Relaxed structures from a DFT study of atomic Si adsorbed on Si-terminated tetragonal MoSi2(112) precovered with 4.8 Si per nm²

They can include metastable forms and reference structures, such as a clean host or a free molecule. Learned potentials proposed many of the starting structures, and made any amorphous part.

A slab (Mo24Si67), relaxed in rev-vdW-DF2 with the first 48 atoms held:
91
Lattice="12.8556 0 0 -3.222 9.6417 0 0 0 22.5" pbc="T T F"
Si 3.178 3.18 6
Si 9.606 3.18 6
Si -0.039 6.394 6
Si 6.389 6.394 6
Si 3.172 9.608 6
Si 9.6 9.608 6
Si 5.609 2.397 6.673
Si 12.036 2.397 6.673
Si 2.392 5.611 6.673
Si 8.82 5.611 6.673
Si -0.825 8.825 6.673
Si 5.603 8.825 6.673
Mo 1.581 1.583 7.321
Mo 8.009 1.583 7.321
Mo 4.793 4.797 7.321
Mo 11.22 4.797 7.321
Mo 1.576 8.011 7.321
Mo 8.004 8.011 7.321
Si 3.982 0.769 7.968
Si 10.41 0.769 7.968
Si 0.765 3.983 7.968
Si 7.193 3.983 7.968
Si 3.977 7.197 7.968
Si 10.404 7.197 7.968
Si 3.196 3.199 8.641
Si 9.624 3.199 8.641
Si -0.02 6.413 8.641
Si 6.407 6.413 8.641
Si 3.191 9.627 8.641
Si 9.619 9.627 8.641
Mo 5.597 2.385 9.289
Mo 12.024 2.385 9.289
Mo 2.38 5.599 9.289
Mo 8.808 5.599 9.289
Mo -0.836 8.813 9.289
Mo 5.591 8.813 9.289
Si 1.57 1.571 9.937
Si 7.997 1.571 9.937
Si 4.781 4.785 9.937
Si 11.209 4.785 9.937
Si 1.564 7.999 9.937
Si 7.992 7.999 9.937
Si 4 0.787 10.609
Si 10.428 0.787 10.609
Si 0.784 4.001 10.609
Si 7.212 4.001 10.609
Si 3.995 7.215 10.609
Si 10.423 7.215 10.609
Mo 3.195 3.178 11.254
Mo 9.629 3.191 11.293
Mo -0.031 6.406 11.304
Mo 6.397 6.408 11.32
Mo 3.177 9.634 11.266
Mo 9.604 9.608 11.264
Si 5.62 2.376 11.947
Si 2.374 5.612 11.945
Si 8.819 5.589 11.882
Si -0.838 8.822 11.878
Si 5.59 8.848 11.915
Si 12.028 2.369 11.974
Si 1.572 1.554 12.441
Si 8.024 1.563 12.545
Si 4.827 4.82 12.541
Si -1.592 4.825 12.613
Si 1.54 7.979 12.729
Si 7.994 8.031 12.652
Mo 3.97 0.826 13.206
Mo 10.419 0.805 13.206
Mo 0.883 3.913 13.224
Mo 3.97 7.248 13.156
Mo 10.418 7.242 13.177
Mo 7.292 4.001 13.253
Si 3.281 3.241 13.732
Si 3.14 9.573 13.834
Si 9.687 3.201 13.853
Si 6.404 6.347 13.937
Si 9.596 9.519 13.927
Si -0.106 6.399 13.965
Si 8.849 5.744 14.377
Si -0.586 8.668 14.429
Si 5.778 8.584 14.452
Si 2.615 5.59 14.659
Si 1.409 1.766 14.817
Si 7.456 1.956 14.924
Si -0.935 3.139 14.852
Si 4.851 4.548 15.12
Si 5.069 2.05 15.202
Si 9.371 0.779 15.787
Si 11.754 0.941 15.812
Si 0.514 5.069 15.753
Si 3.182 0.676 16.01

A slab (Mo24Si67), relaxed in rev-vdW-DF2 with the first 48 atoms held:
91
Lattice="12.8556 0 0 -3.222 9.6417 0 0 0 22.5" pbc="T T F"
Si 3.178 3.18 6
Si 9.606 3.18 6
Si -0.039 6.394 6
Si 6.389 6.394 6
Si 3.172 9.608 6
Si 9.6 9.608 6
Si 5.609 2.397 6.673
Si 12.036 2.397 6.673
Si 2.392 5.611 6.673
Si 8.82 5.611 6.673
Si -0.825 8.825 6.673
Si 5.603 8.825 6.673
Mo 1.581 1.583 7.321
Mo 8.009 1.583 7.321
Mo 4.793 4.797 7.321
Mo 11.22 4.797 7.321
Mo 1.576 8.011 7.321
Mo 8.004 8.011 7.321
Si 3.982 0.769 7.968
Si 10.41 0.769 7.968
Si 0.765 3.983 7.968
Si 7.193 3.983 7.968
Si 3.977 7.197 7.968
Si 10.404 7.197 7.968
Si 3.196 3.199 8.641
Si 9.624 3.199 8.641
Si -0.02 6.413 8.641
Si 6.407 6.413 8.641
Si 3.191 9.627 8.641
Si 9.619 9.627 8.641
Mo 5.597 2.385 9.289
Mo 12.024 2.385 9.289
Mo 2.38 5.599 9.289
Mo 8.808 5.599 9.289
Mo -0.836 8.813 9.289
Mo 5.591 8.813 9.289
Si 1.57 1.571 9.937
Si 7.997 1.571 9.937
Si 4.781 4.785 9.937
Si 11.209 4.785 9.937
Si 1.564 7.999 9.937
Si 7.992 7.999 9.937
Si 4 0.787 10.609
Si 10.428 0.787 10.609
Si 0.784 4.001 10.609
Si 7.212 4.001 10.609
Si 3.995 7.215 10.609
Si 10.423 7.215 10.609
Mo 3.179 3.182 11.269
Mo 9.621 3.179 11.251
Mo -0.023 6.4 11.306
Mo 6.395 6.404 11.331
Mo 3.182 9.625 11.258
Mo 9.603 9.621 11.265
Si 2.38 5.595 11.92
Si 8.822 5.585 11.936
Si -0.841 8.828 11.909
Si 5.596 8.835 11.897
Si 5.607 2.372 11.957
Si 12.033 2.375 11.962
Si 8 1.556 12.537
Si 11.225 4.816 12.539
Si 1.562 1.54 12.564
Si 4.814 4.801 12.563
Si 1.59 8.025 12.646
Si 8.017 7.999 12.671
Mo 3.999 0.804 13.17
Mo 10.419 0.793 13.19
Mo 7.282 3.99 13.224
Mo -2.416 7.249 13.178
Mo 3.991 7.271 13.157
Mo 0.845 4.014 13.303
Si 3.211 3.172 13.768
Si 9.639 3.193 13.769
Si 3.156 9.6 13.841
Si 9.585 9.576 13.845
Si 0.006 6.361 13.895
Si 6.415 6.354 13.95
Si 5.812 8.644 14.448
Si 2.638 5.607 14.5
Si 8.775 5.739 14.531
Si -0.534 8.582 14.46
Si 7.476 1.96 14.946
Si 1.06 1.901 14.981
Si -1.389 4.342 14.984
Si 4.857 4.533 15.112
Si 5.035 2.019 15.197
Si 11.49 1.932 15.28
Si 3.033 0.771 15.883
Si 9.414 0.805 15.906
Si 10.525 6.394 15.931

A slab (Mo24Si67), relaxed in rev-vdW-DF2 with the first 48 atoms held:
91
Lattice="12.8556 0 0 -3.222 9.6417 0 0 0 22.5" pbc="T T F"
Si 3.178 3.18 6
Si 9.606 3.18 6
Si -0.039 6.394 6
Si 6.389 6.394 6
Si 3.172 9.608 6
Si 9.6 9.608 6
Si 5.609 2.397 6.673
Si 12.036 2.397 6.673
Si 2.392 5.611 6.673
Si 8.82 5.611 6.673
Si -0.825 8.825 6.673
Si 5.603 8.825 6.673
Mo 1.581 1.583 7.321
Mo 8.009 1.583 7.321
Mo 4.793 4.797 7.321
Mo 11.22 4.797 7.321
Mo 1.576 8.011 7.321
Mo 8.004 8.011 7.321
Si 3.982 0.769 7.968
Si 10.41 0.769 7.968
Si 0.765 3.983 7.968
Si 7.193 3.983 7.968
Si 3.977 7.197 7.968
Si 10.404 7.197 7.968
Si 3.196 3.199 8.641
Si 9.624 3.199 8.641
Si -0.02 6.413 8.641
Si 6.407 6.413 8.641
Si 3.191 9.627 8.641
Si 9.619 9.627 8.641
Mo 5.597 2.385 9.289
Mo 12.024 2.385 9.289
Mo 2.38 5.599 9.289
Mo 8.808 5.599 9.289
Mo -0.836 8.813 9.289
Mo 5.591 8.813 9.289
Si 1.57 1.571 9.937
Si 7.997 1.571 9.937
Si 4.781 4.785 9.937
Si 11.209 4.785 9.937
Si 1.564 7.999 9.937
Si 7.992 7.999 9.937
Si 4 0.787 10.609
Si 10.428 0.787 10.609
Si 0.784 4.001 10.609
Si 7.212 4.001 10.609
Si 3.995 7.215 10.609
Si 10.423 7.215 10.609
Mo 3.186 3.18 11.265
Mo 9.619 3.179 11.27
Mo -0.036 6.407 11.31
Mo 6.41 6.399 11.331
Mo 3.168 9.626 11.277
Mo 9.603 9.623 11.263
Si 8.817 5.592 11.923
Si -0.838 8.839 11.9
Si 5.58 8.818 11.915
Si 5.606 2.383 11.961
Si 12.031 2.372 11.958
Si 2.385 5.581 11.959
Si 1.556 1.552 12.541
Si 8.006 1.56 12.531
Si 1.582 8.021 12.526
Si 4.822 4.809 12.556
Si 11.239 4.799 12.556
Si 8.021 8.016 12.644
Mo 3.975 0.804 13.187
Mo 10.409 0.789 13.189
Mo 0.845 4.001 13.241
Mo 7.297 3.98 13.244
Mo -2.406 7.269 13.181
Mo 3.965 7.251 13.164
Si 3.199 3.167 13.754
Si 9.654 3.195 13.772
Si 9.56 9.609 13.845
Si 0.007 6.349 13.889
Si 3.139 9.612 13.884
Si 6.422 6.322 13.969
Si 8.979 5.653 14.499
Si 5.847 8.592 14.455
Si -0.679 8.701 14.515
Si 2.565 5.518 14.702
Si 0.999 1.988 14.945
Si 7.48 1.942 14.958
Si 4.816 4.623 15.08
Si 11.28 4.586 15.094
Si 1.898 7.781 15.133
Si 11.42 2.029 15.228
Si 5.043 2.093 15.194
Si 9.421 0.778 15.894
Si 2.988 0.903 15.898

A slab (Mo24Si67), relaxed in rev-vdW-DF2 with the first 48 atoms held:
91
Lattice="12.8556 0 0 -3.222 9.6417 0 0 0 22.5" pbc="T T F"
Si 3.178 3.18 6
Si 9.606 3.18 6
Si -0.039 6.394 6
Si 6.389 6.394 6
Si 3.172 9.608 6
Si 9.6 9.608 6
Si 5.609 2.397 6.673
Si 12.036 2.397 6.673
Si 2.392 5.611 6.673
Si 8.82 5.611 6.673
Si -0.825 8.825 6.673
Si 5.603 8.825 6.673
Mo 1.581 1.583 7.321
Mo 8.009 1.583 7.321
Mo 4.793 4.797 7.321
Mo 11.22 4.797 7.321
Mo 1.576 8.011 7.321
Mo 8.004 8.011 7.321
Si 3.982 0.769 7.968
Si 10.41 0.769 7.968
Si 0.765 3.983 7.968
Si 7.193 3.983 7.968
Si 3.977 7.197 7.968
Si 10.404 7.197 7.968
Si 3.196 3.199 8.641
Si 9.624 3.199 8.641
Si -0.02 6.413 8.641
Si 6.407 6.413 8.641
Si 3.191 9.627 8.641
Si 9.619 9.627 8.641
Mo 5.597 2.385 9.289
Mo 12.024 2.385 9.289
Mo 2.38 5.599 9.289
Mo 8.808 5.599 9.289
Mo -0.836 8.813 9.289
Mo 5.591 8.813 9.289
Si 1.57 1.571 9.937
Si 7.997 1.571 9.937
Si 4.781 4.785 9.937
Si 11.209 4.785 9.937
Si 1.564 7.999 9.937
Si 7.992 7.999 9.937
Si 4 0.787 10.609
Si 10.428 0.787 10.609
Si 0.784 4.001 10.609
Si 7.212 4.001 10.609
Si 3.995 7.215 10.609
Si 10.423 7.215 10.609
Mo 3.184 3.178 11.269
Mo 9.63 3.18 11.282
Mo -0.014 6.397 11.329
Mo 6.401 6.418 11.338
Mo 3.177 9.634 11.27
Mo 9.596 9.618 11.278
Si 12.039 2.366 11.941
Si 2.388 5.609 11.925
Si 8.805 5.59 11.931
Si -0.853 8.809 11.901
Si 5.598 8.845 11.91
Si 5.604 2.374 11.956
Si 1.577 1.537 12.451
Si 8.01 1.557 12.541
Si -1.604 4.815 12.529
Si 4.823 4.815 12.549
Si 1.584 8.022 12.627
Si 8.016 8.036 12.64
Mo 3.965 7.264 13.141
Mo 3.958 0.809 13.217
Mo 0.862 3.925 13.23
Mo 7.258 3.982 13.206
Mo 10.419 7.208 13.154
Mo 10.428 0.858 13.272
Si 3.254 3.256 13.746
Si 9.567 3.243 13.801
Si 3.13 9.585 13.849
Si -0.018 6.272 14.021
Si 6.378 6.332 13.985
Si 9.616 9.471 13.975
Si -0.518 8.554 14.438
Si 5.743 8.595 14.448
Si 8.755 5.772 14.533
Si 2.497 5.701 14.556
Si 11.884 2.775 14.653
Si 1.451 1.756 14.825
Si 7.401 1.989 14.919
Si 4.745 4.679 15.126
Si 5.018 2.084 15.208
Si 10.965 5.042 15.224
Si 9.28 0.763 15.817
Si 11.665 0.78 15.901
Si 3.194 0.626 16.003

A slab (Mo24Si67), relaxed in rev-vdW-DF2 with the first 48 atoms held:
91
Lattice="12.8556 0 0 -3.222 9.6417 0 0 0 22.5" pbc="T T F"
Si 3.178 3.18 6
Si 9.606 3.18 6
Si -0.039 6.394 6
Si 6.389 6.394 6
Si 3.172 9.608 6
Si 9.6 9.608 6
Si 5.609 2.397 6.673
Si 12.036 2.397 6.673
Si 2.392 5.611 6.673
Si 8.82 5.611 6.673
Si -0.825 8.825 6.673
Si 5.603 8.825 6.673
Mo 1.581 1.583 7.321
Mo 8.009 1.583 7.321
Mo 4.793 4.797 7.321
Mo 11.22 4.797 7.321
Mo 1.576 8.011 7.321
Mo 8.004 8.011 7.321
Si 3.982 0.769 7.968
Si 10.41 0.769 7.968
Si 0.765 3.983 7.968
Si 7.193 3.983 7.968
Si 3.977 7.197 7.968
Si 10.404 7.197 7.968
Si 3.196 3.199 8.641
Si 9.624 3.199 8.641
Si -0.02 6.413 8.641
Si 6.407 6.413 8.641
Si 3.191 9.627 8.641
Si 9.619 9.627 8.641
Mo 5.597 2.385 9.289
Mo 12.024 2.385 9.289
Mo 2.38 5.599 9.289
Mo 8.808 5.599 9.289
Mo -0.836 8.813 9.289
Mo 5.591 8.813 9.289
Si 1.57 1.571 9.937
Si 7.997 1.571 9.937
Si 4.781 4.785 9.937
Si 11.209 4.785 9.937
Si 1.564 7.999 9.937
Si 7.992 7.999 9.937
Si 4 0.787 10.609
Si 10.428 0.787 10.609
Si 0.784 4.001 10.609
Si 7.212 4.001 10.609
Si 3.995 7.215 10.609
Si 10.423 7.215 10.609
Mo 3.191 3.183 11.256
Mo 9.633 3.174 11.275
Mo -0.027 6.413 11.296
Mo 6.403 6.406 11.331
Mo 3.175 9.634 11.261
Mo 9.6 9.621 11.287
Si 8.824 5.566 11.93
Si -0.843 8.83 11.895
Si 5.572 8.827 11.898
Si 5.6 2.382 11.956
Si 12.041 2.377 11.966
Si 2.386 5.6 11.951
Si 7.993 1.565 12.54
Si -1.565 4.783 12.532
Si 1.533 1.568 12.629
Si 4.817 4.796 12.553
Si 1.58 8.034 12.641
Si 8.024 8.019 12.648
Mo 3.971 0.812 13.183
Mo 10.387 0.781 13.182
Mo 0.878 4.003 13.187
Mo 7.289 3.988 13.24
Mo 10.438 7.188 13.185
Mo 3.972 7.266 13.159
Si 3.21 3.2 13.769
Si 9.677 3.22 13.804
Si 3.134 9.607 13.848
Si 0.002 6.432 13.906
Si 6.379 6.361 13.943
Si 9.617 9.563 13.877
Si 5.739 8.655 14.439
Si 8.702 5.834 14.527
Si -0.68 8.755 14.462
Si 2.633 5.69 14.676
Si 7.474 1.962 14.952
Si 10.988 5.053 15.022
Si 11.497 1.767 15.138
Si 4.846 4.559 15.099
Si 5.021 2.043 15.222
Si 0.896 2.542 15.252
Si 2.872 1.029 15.805
Si 0.651 4.926 15.837
Si 9.397 0.772 15.924

A slab (Mo24Si66), relaxed in rev-vdW-DF2 with the first 48 atoms held:
90
Lattice="12.8556 0 0 -3.222 9.6417 0 0 0 22.5" pbc="T T F"
Si 3.178 3.18 6
Si 9.606 3.18 6
Si -0.039 6.394 6
Si 6.389 6.394 6
Si 3.172 9.608 6
Si 9.6 9.608 6
Si 5.609 2.397 6.673
Si 12.036 2.397 6.673
Si 2.392 5.611 6.673
Si 8.82 5.611 6.673
Si -0.825 8.825 6.673
Si 5.603 8.825 6.673
Mo 1.581 1.583 7.321
Mo 8.009 1.583 7.321
Mo 4.793 4.797 7.321
Mo 11.22 4.797 7.321
Mo 1.576 8.011 7.321
Mo 8.004 8.011 7.321
Si 3.982 0.769 7.968
Si 10.41 0.769 7.968
Si 0.765 3.983 7.968
Si 7.193 3.983 7.968
Si 3.977 7.197 7.968
Si 10.404 7.197 7.968
Si 3.196 3.199 8.641
Si 9.624 3.199 8.641
Si -0.02 6.413 8.641
Si 6.407 6.413 8.641
Si 3.191 9.627 8.641
Si 9.619 9.627 8.641
Mo 5.597 2.385 9.289
Mo 12.024 2.385 9.289
Mo 2.38 5.599 9.289
Mo 8.808 5.599 9.289
Mo -0.836 8.813 9.289
Mo 5.591 8.813 9.289
Si 1.57 1.571 9.937
Si 7.997 1.571 9.937
Si 4.781 4.785 9.937
Si 11.209 4.785 9.937
Si 1.564 7.999 9.937
Si 7.992 7.999 9.937
Si 4 0.787 10.609
Si 10.428 0.787 10.609
Si 0.784 4.001 10.609
Si 7.212 4.001 10.609
Si 3.995 7.215 10.609
Si 10.423 7.215 10.609
Mo 3.192 3.175 11.261
Mo 9.62 3.175 11.261
Mo -0.026 6.408 11.326
Mo 6.402 6.408 11.327
Mo 3.176 9.627 11.262
Mo 9.604 9.627 11.263
Si 2.392 5.587 11.929
Si 8.819 5.586 11.928
Si -0.844 8.831 11.906
Si 5.584 8.832 11.905
Si 5.608 2.376 11.961
Si 12.036 2.375 11.961
Si 1.564 1.553 12.538
Si 7.992 1.553 12.538
Si -1.602 4.802 12.557
Si 4.826 4.802 12.558
Si 1.588 8.02 12.645
Si 8.015 8.02 12.646
Mo 3.979 0.802 13.188
Mo 10.408 0.802 13.187
Mo 0.868 3.985 13.228
Mo 7.296 3.985 13.228
Mo 10.413 7.25 13.156
Mo 3.985 7.251 13.155
Si 3.214 3.21 13.761
Si 9.642 3.21 13.76
Si 3.15 9.587 13.85
Si 9.578 9.586 13.851
Si -0.003 6.332 13.962
Si 6.423 6.33 13.963
Si 2.493 5.683 14.515
Si 8.915 5.684 14.514
Si -0.578 8.611 14.451
Si 5.848 8.611 14.45
Si 1.047 1.96 14.939
Si 7.472 1.961 14.939
Si 4.772 4.681 15.091
Si 11.202 4.684 15.086
Si 5.024 2.06 15.19
Si 11.452 2.059 15.19
Si 3.004 0.817 15.881
Si 9.43 0.816 15.88
